Relaxed structures: Cmcm KCuO2(010) on P-3m1 CaI2(0001)

3 cells of KCuO2(010) on 4 of CaI2(0001), with [100] along [11-20]; the film is strained by +4.0% and −4.5% in the plane and +0.4% along its normal. The learned potential PET-MAD placed the film on the substrate, for up to three pairs of terminations. DFT then relaxed up to 6 Å on each side of the interface, with the rest of the substrate held and the rest of the film rigid, and the same atoms of each slab alone.

The interface (12 Ca, 24 Cu, 24 I, 24 K and 48 O atoms), relaxed in r2SCAN+rVV10:
132
Lattice="4.4726 0 0 0 15.4937 0 0 0 56" pbc="T T F"
I 2.234 1.289 6.889
I 4.471 5.162 6.889
I 2.234 9.035 6.889
I 4.471 12.909 6.889
Ca 2.233 3.868 8.656
Ca 4.469 7.742 8.656
Ca 2.233 11.615 8.656
Ca 4.469 15.489 8.656
I 4.472 2.583 10.433
I 2.236 6.456 10.433
I 4.472 10.33 10.433
I 2.236 14.203 10.433
I 2.236 1.291 13.897
I 0 5.165 13.897
I 2.236 9.038 13.897
I 0 12.911 13.897
Ca 0 0 15.676
Ca 2.236 3.873 15.676
Ca 0 7.747 15.676
Ca 2.236 11.62 15.676
I 0 2.582 17.455
I 2.236 6.456 17.455
I 0 10.329 17.455
I 2.236 14.202 17.455
I 2.22 8.98 20.84
I 0.014 12.957 20.82
I 2.208 1.297 20.942
I 4.448 5.077 20.951
Ca 2.263 11.618 22.533
Ca 4.446 7.699 22.628
Ca 4.442 15.482 22.693
Ca 2.212 3.838 22.777
I 0.045 10.334 24.286
I 2.2 14.123 24.42
I 4.45 2.53 24.55
I 2.197 6.481 24.466
K 3.907 5.155 27.491
K 3.733 15.469 27.495
K 3.351 10.29 27.567
O 1.496 1.24 28.328
O 1.688 3.878 28.33
O 1.666 6.429 28.345
O 1.49 14.186 28.34
O 1.111 9.02 28.365
O 1.098 11.57 28.363
Cu 1.557 2.56 29.545
Cu 1.645 5.146 29.614
Cu 1.407 7.721 29.568
Cu 1.16 10.298 29.641
Cu 1.333 12.882 29.565
Cu 1.487 15.465 29.612
O 1.473 1.293 30.826
O 1.588 3.826 30.828
O 1.57 6.454 30.839
O 1.47 14.153 30.837
O 1.275 8.98 30.853
O 1.258 11.619 30.851
K 3.757 2.557 31.855
K 3.656 7.719 31.876
K 3.605 12.89 31.868
K 1.443 5.139 33.133
K 1.443 10.303 33.133
K 1.443 15.468 33.133
O 3.678 1.248 34.148
O 3.68 3.865 34.149
O 3.678 6.412 34.148
O 3.68 9.03 34.149
O 3.678 11.577 34.148
O 3.68 14.195 34.149
Cu 3.68 2.557 35.382
Cu 3.68 5.139 35.428
Cu 3.68 7.721 35.382
Cu 3.68 10.304 35.428
Cu 3.68 12.886 35.382
Cu 3.68 15.468 35.428
O 3.68 1.284 36.662
O 3.681 3.83 36.661
O 3.68 6.448 36.662
O 3.681 8.995 36.661
O 3.68 11.613 36.662
O 3.681 14.159 36.661
K 1.444 2.557 37.677
K 1.444 7.721 37.677
K 1.444 12.886 37.677
K 3.68 5.139 38.951
K 3.68 10.303 38.951
K 3.68 15.468 38.951
O 1.442 1.248 39.966
O 1.443 3.865 39.967
O 1.442 6.412 39.966
O 1.443 9.03 39.967
O 1.442 11.577 39.966
O 1.443 14.195 39.967
Cu 1.444 2.557 41.2
Cu 1.444 5.139 41.246
Cu 1.444 7.721 41.2
Cu 1.444 10.304 41.246
Cu 1.444 12.886 41.2
Cu 1.444 15.468 41.246
O 1.444 1.284 42.48
O 1.444 3.83 42.48
O 1.444 6.448 42.48
O 1.444 8.995 42.48
O 1.444 11.613 42.48
O 1.444 14.159 42.48
K 3.68 2.557 43.496
K 3.68 7.721 43.496
K 3.68 12.886 43.496
K 1.448 5.137 44.768
K 1.448 10.301 44.768
K 1.448 15.466 44.768
O 3.672 1.242 45.772
O 3.682 3.871 45.773
O 3.672 6.407 45.772
O 3.682 9.035 45.773
O 3.672 11.572 45.772
O 3.682 14.2 45.773
Cu 3.684 2.557 46.995
Cu 3.684 7.722 46.995
Cu 3.684 12.886 46.995
Cu 3.682 5.14 47.052
Cu 3.682 10.304 47.052
Cu 3.682 15.469 47.052
O 3.683 1.285 48.276
O 3.692 3.829 48.277
O 3.683 6.45 48.276
O 3.692 8.994 48.277
O 3.683 11.614 48.276
O 3.692 14.159 48.277
K 1.451 2.558 49.106
K 1.451 7.723 49.106
K 1.451 12.887 49.106

The strained slab of Cmcm KCuO2(010) alone (24 Cu, 24 K and 48 O atoms), relaxed in r2SCAN+rVV10:
96
Lattice="4.4726 0 0 0 15.4937 0 0 0 35.84" pbc="T T F"
K 3.736 5.128 7.098
K 3.943 10.332 7.11
K 3.382 15.448 7.115
O 1.491 6.406 7.949
O 1.125 1.24 7.964
O 1.515 3.859 7.952
O 1.722 9.043 7.958
O 1.723 11.594 7.967
O 1.129 14.18 7.97
Cu 1.361 2.55 9.172
Cu 1.495 5.134 9.229
Cu 1.558 7.724 9.167
Cu 1.682 10.312 9.238
Cu 1.434 12.887 9.182
Cu 1.176 15.46 9.242
O 1.509 3.817 10.447
O 1.45 6.455 10.444
O 1.596 8.991 10.45
O 1.272 1.286 10.455
O 1.607 11.626 10.458
O 1.271 14.147 10.46
K 3.632 2.556 11.48
K 3.754 7.72 11.472
K 3.677 12.885 11.493
K 1.452 5.138 12.741
K 1.452 10.302 12.741
K 1.452 15.467 12.741
O 3.687 1.247 13.757
O 3.689 3.864 13.758
O 3.687 6.411 13.757
O 3.689 9.029 13.758
O 3.687 11.576 13.757
O 3.689 14.193 13.758
Cu 3.689 2.555 14.99
Cu 3.689 5.138 15.037
Cu 3.689 7.72 14.99
Cu 3.689 10.303 15.037
Cu 3.689 12.885 14.99
Cu 3.689 15.467 15.037
O 3.689 1.282 16.271
O 3.69 3.829 16.27
O 3.689 6.447 16.271
O 3.69 8.993 16.27
O 3.689 11.611 16.271
O 3.69 14.158 16.27
K 1.453 2.555 17.286
K 1.453 7.72 17.286
K 1.453 12.884 17.286
K 3.689 5.138 18.559
K 3.689 10.302 18.559
K 3.689 15.467 18.559
O 1.451 1.247 19.575
O 1.452 3.864 19.576
O 1.451 6.411 19.575
O 1.452 9.029 19.576
O 1.451 11.576 19.575
O 1.452 14.193 19.576
Cu 1.453 2.555 20.808
Cu 1.453 7.72 20.808
Cu 1.453 12.885 20.808
Cu 1.453 5.138 20.855
Cu 1.453 10.303 20.855
Cu 1.453 15.467 20.855
O 1.453 1.282 22.089
O 1.453 3.829 22.088
O 1.453 6.447 22.089
O 1.453 8.993 22.088
O 1.453 11.611 22.089
O 1.453 14.158 22.088
K 3.689 2.555 23.104
K 3.689 7.72 23.104
K 3.689 12.884 23.104
K 1.457 5.136 24.376
K 1.457 10.3 24.376
K 1.457 15.465 24.376
O 3.682 1.241 25.38
O 3.691 3.869 25.381
O 3.682 6.406 25.38
O 3.691 9.034 25.381
O 3.682 11.57 25.38
O 3.691 14.198 25.381
Cu 3.693 2.556 26.604
Cu 3.693 7.72 26.604
Cu 3.693 12.885 26.604
Cu 3.691 5.138 26.661
Cu 3.691 10.303 26.661
Cu 3.691 15.468 26.661
O 3.692 1.284 27.885
O 3.701 3.828 27.885
O 3.692 6.448 27.885
O 3.701 8.993 27.885
O 3.692 11.613 27.885
O 3.701 14.157 27.885
K 1.46 2.557 28.715
K 1.46 7.721 28.715
K 1.46 12.886 28.715
